Relaxed point defects in MgNi2O3 (Immm)

Each is one defect in a periodic cell, named by the atoms that it adds and removes. Nearby atoms may have rearranged, and its site needn't be the most stable one. Unless it was free, the lattice is the bulk crystal's, which may come from another functional.

One Ni vacancy (Mg16Ni31O48), relaxed in r2SCAN+U:
95
Lattice="-2.9699 -4.1842 -8.8523 2.9699 4.1922 -8.8561 11.8795 0.008 -17.7084" pbc="T T T"
O 10.23 0.014 -30.817
Ni 8.894 0.011 -29.495
O 7.501 0.006 -28.106
O 10.364 0.01 -28.057
O 8.91 -2.085 -26.559
O 11.871 2.094 -26.575
Mg 8.921 0.003 -26.54
O 7.427 0.019 -25.104
O 10.394 0.019 -25.09
Ni 10.406 2.111 -25.086
Ni 13.39 2.153 -25.051
Ni 7.455 -2.133 -25.048
O 5.944 -2.086 -23.6
O 8.908 -1.94 -23.61
Ni 5.938 0.012 -23.622
Ni 8.911 0.025 -23.617
O 8.911 2.076 -23.606
O 11.878 2.104 -23.6
Mg 7.445 -2.103 -22.161
Mg 4.459 -2.083 -22.14
O 4.466 0.004 -22.127
O 7.426 0.013 -22.139
O 10.392 0.012 -22.138
Mg 10.401 2.101 -22.138
O 5.943 -2.119 -20.663
O 8.906 -2.091 -20.675
Ni 2.968 0.016 -20.662
Ni 5.938 0.018 -20.656
Ni 8.913 0.005 -20.661
O 8.912 2.106 -20.67
O 11.879 2.141 -20.662
Ni 4.456 -2.077 -19.193
Ni 7.427 -2.092 -19.196
O 1.483 0.011 -19.195
O 4.462 0.009 -19.187
O 7.42 0.004 -19.188
O 10.399 0.005 -19.195
Ni 7.426 2.099 -19.192
Ni 10.398 2.077 -19.183
Mg 2.959 -4.18 -17.688
O 2.983 -2.108 -17.725
O 5.941 -2.09 -17.713
Mg 2.979 0.01 -17.724
Mg 5.94 0.01 -17.707
Mg 8.903 0.005 -17.723
O 5.942 2.105 -17.712
O 8.911 2.122 -17.727
Mg 0.002 0.004 -17.592
O 1.58 0.008 -16.306
O 10.3 0.011 -16.299
Ni 4.446 -2.08 -16.231
Ni 1.457 -2.037 -16.194
O 4.469 0.005 -16.234
O 7.411 0.008 -16.232
Ni 4.446 2.099 -16.229
Ni 7.433 2.101 -16.23
O 2.97 -2.091 -14.75
Ni 2.909 0.004 -14.773
Ni 5.936 0.006 -14.773
Ni 8.955 0.003 -14.777
O 5.942 2.105 -14.75
O -0.004 -2.217 -14.75
O 2.968 2.099 -14.749
Mg -1.458 -2.071 -13.314
Mg 1.454 -2.05 -13.319
Mg 4.445 -2.084 -13.283
O 4.464 0.004 -13.282
O 7.441 0.004 -13.257
Mg 1.467 2.068 -13.308
Mg 4.447 2.097 -13.283
O 1.588 0.011 -13.167
O -0.002 -2.078 -11.817
O 2.971 -2.075 -11.81
Ni 0.01 0.006 -11.83
Ni 2.984 0.009 -11.787
Ni 5.935 0.005 -11.812
O 2.97 2.089 -11.808
O 5.943 2.097 -11.815
Ni -1.485 -2.099 -10.333
Ni 1.484 -2.083 -10.342
O 1.487 0.008 -10.327
O 4.447 0.005 -10.343
Ni 1.488 2.102 -10.335
Ni 4.453 2.113 -10.33
O 0.004 -2.077 -8.866
O 2.971 2.1 -8.856
Mg 0.007 0.004 -8.842
Mg 2.965 0.014 -8.836
O 1.481 0 -7.382
O 4.457 0 -7.386
Ni -1.507 -2.14 -7.344
Ni 0.002 0.001 -5.91
Ni 2.969 -0.013 -5.907
O 1.476 -0.004 -4.419
Ni 0.004 -0.001 -2.931
